Crystal record: AgInCl4 (I-4)

The starting structure is a guess, made by putting other elements into a structure that a learned potential had relaxed, and scaling its cell.

Structure relaxed by r2SCAN in our DFT code. Relaxed separately: the hybrid HSE06 (our DFT code) and PBEsol (our DFT code).

Computing times, on virtual CPUs of a shared AMD EPYC server
Method | k-points | One run
r2SCAN (our DFT code) | 6×6×6 | 52 s on 1 CPU
PBEsol (our DFT code) | 6×6×6 | 32 s on 1 CPU
r2SCAN+D3(BJ) (GPAW) | 6×6×6 | not given
DD-r2SCANH (our DFT code) | 3×3×3 | 90 s on 1 CPU
HSE06 (our DFT code) | 3×3×3 | 51 s on 1 CPU
One run is the wall time to compute the 6-atom cell from scratch, at fixed geometry with those k-points, plus any analysis of its bands, orbitals and charges, which differs between methods. One run of DD-r2SCANH (our DFT code) leaves out the run for its permittivity. Semilocal runs correct the energies, forces and stresses of HSE06 (our DFT code) for a coarse k-mesh, and a single run's time leaves them out.

The HSE06 k-mesh is coarse, which can put its gap about 0.05 eV off.

The crystal is tetragonal (I-4). Its primitive cell in JSON:
{"lattice_angstrom": [[-2.8126, 2.8126, 5.7549], [2.8126, -2.8126, 5.7549], [2.8126, 2.8126, -5.7549]], "species": ["Cl", "Cl", "Cl", "Cl", "Ag", "In"], "fractional": [[0.1406, 0.6102, 0.0115], [0.3898, 0.4013, 0.5304], [0.5987, 0.1292, 0.9885], [0.8708, 0.8594, 0.4696], [0.0, 0.0, 0.0], [0.25, 0.75, 0.5]]}

At 0 K, r2SCAN finds no imaginary vibration at the zone centre.

Property | r2SCAN | HSE06 | PBEsol
Band gap (eV) | 3.01 | 4.32 | 2.48
Formation energy (eV/atom) | −1.080 | −1.018 | −0.877
Volume per atom (Å³) | 30.35 | 35.80 | 30.35
Mean static permittivity | 5.7 | n/a | 5.9
Bulk modulus (GPa) | n/a | 2 | 4
Harmonic-mean electron mass (m_e) | 0.519 | 0.577 | 0.509

In r2SCAN the gap is direct; the valence edge is mainly Cl p and Ag d; the conduction edge is mainly In s and Cl p. AK13 in the program VASP disagrees on the harmonic-mean electron mass, giving 1.579 m_e. Local-orbital LDA in the program SIESTA disagrees on the volume per atom, giving 25.28 Å³.